Relaxed structures: P-3m1 TiTe2(0001) on Pnnm CuSe2(010)

6 cells of TiTe2(0001) on 4 of CuSe2(010), with [11-20] along [001]; the film is strained by +1.9% and −1.2% in the plane and −0.2% along its normal. The learned potential PET-MAD placed the film on the substrate, for up to three pairs of terminations. DFT then relaxed up to 6 Å on each side of the interface, with the rest of the substrate held and the rest of the film rigid, and the same atoms of each slab alone.

The interface (16 Cu, 32 Se, 24 Te and 12 Ti atoms), relaxed in r2SCAN+rVV10:
84
Lattice="3.7371 0 0 0 20.024 0 0 0 38.4" pbc="T T F"
Se 3.728 3.913 7.306
Se 3.728 8.919 7.306
Se 3.728 13.925 7.306
Se 3.728 18.931 7.306
Cu 1.86 2.552 8.218
Cu 1.86 7.558 8.218
Cu 1.86 12.564 8.218
Cu 1.86 17.57 8.218
Se 3.731 0.889 8.579
Se 3.731 5.895 8.579
Se 3.731 10.901 8.579
Se 3.731 15.907 8.579
Se 1.863 3.469 10.498
Se 1.863 8.475 10.498
Se 1.863 13.481 10.498
Se 1.863 18.487 10.498
Cu 3.731 0.02 11.13
Cu 3.731 5.026 11.13
Cu 3.731 10.032 11.13
Cu 3.731 15.038 11.13
Se 1.865 1.563 11.86
Se 1.865 6.569 11.86
Se 1.865 11.575 11.86
Se 1.865 16.581 11.86
Se 0.037 4.077 13.599
Se 0.011 9.064 13.635
Se 3.691 14.088 13.594
Se 3.717 19.079 13.632
Cu 1.89 2.525 14.285
Cu 1.892 7.538 14.292
Cu 1.838 12.535 14.283
Cu 1.836 17.552 14.287
Se 0.038 5.998 14.943
Se 3.69 16.011 14.936
Se 0 0.969 14.969
Se 3.728 10.979 14.971
Se 1.983 3.426 16.832
Se 1.744 13.439 16.82
Se 1.93 8.441 17.003
Se 1.798 18.452 16.992
Cu 0.139 5.02 17.218
Cu 3.587 15.03 17.207
Cu 3.706 0.05 17.296
Cu 0.023 10.065 17.301
Se 1.873 1.462 18.14
Se 2.026 6.356 18.134
Se 1.856 11.483 18.141
Se 1.7 16.367 18.12
Te 0.876 0.425 21.234
Te 2.732 3.801 21.164
Te 2.744 10.433 21.233
Te 0.887 13.812 21.161
Te 0.818 7.161 21.252
Te 2.802 17.176 21.258
Ti 2.746 1.589 22.892
Ti 0.855 4.923 22.878
Ti 0.873 11.6 22.889
Ti 2.764 14.933 22.877
Ti 2.693 8.244 22.961
Ti 0.928 18.26 22.964
Te 0.874 2.711 24.57
Te 2.72 6.015 24.593
Te 0.842 9.398 24.619
Te 2.746 12.721 24.567
Te 0.9 16.026 24.591
Te 2.778 19.412 24.622
Te 0.876 0.517 27.829
Te 2.744 3.855 27.829
Te 0.876 7.192 27.829
Te 2.744 10.53 27.829
Te 0.876 13.867 27.829
Te 2.744 17.204 27.829
Ti 2.742 1.652 29.529
Ti 0.874 4.989 29.529
Ti 2.742 8.326 29.529
Ti 0.874 11.664 29.529
Ti 2.742 15.001 29.529
Ti 0.874 18.338 29.529
Te 0.875 2.774 31.236
Te 2.743 6.111 31.236
Te 0.875 9.448 31.236
Te 2.743 12.786 31.236
Te 0.875 16.123 31.236
Te 2.743 19.461 31.236

The strained slab of P-3m1 TiTe2(0001) alone (24 Te and 12 Ti atoms), relaxed in r2SCAN+rVV10:
36
Lattice="3.7371 0 0 0 20.024 0 0 0 23.04" pbc="T T F"
Te 0.876 0.462 6.518
Te 2.744 3.8 6.519
Te 0.875 7.138 6.519
Te 2.742 10.475 6.52
Te 0.874 13.812 6.52
Te 2.744 17.149 6.519
Ti 2.744 1.589 8.218
Ti 0.875 4.926 8.219
Ti 2.742 8.263 8.219
Ti 0.875 11.6 8.22
Ti 2.744 14.938 8.219
Ti 0.873 18.275 8.219
Te 0.876 2.706 9.9
Te 2.744 6.044 9.901
Te 0.874 9.38 9.902
Te 2.742 12.719 9.902
Te 0.875 16.056 9.901
Te 2.745 19.393 9.9
Te 0.881 0.521 13.094
Te 2.75 3.858 13.094
Te 0.881 7.196 13.094
Te 2.75 10.533 13.094
Te 0.881 13.87 13.094
Te 2.75 17.208 13.094
Ti 2.748 1.655 14.794
Ti 0.879 4.992 14.794
Ti 2.748 8.33 14.794
Ti 0.879 11.667 14.794
Ti 2.748 15.005 14.794
Ti 0.879 18.342 14.794
Te 0.88 2.777 16.5
Te 2.748 6.115 16.5
Te 0.88 9.452 16.5
Te 2.748 12.79 16.5
Te 0.88 16.127 16.5
Te 2.748 19.464 16.5
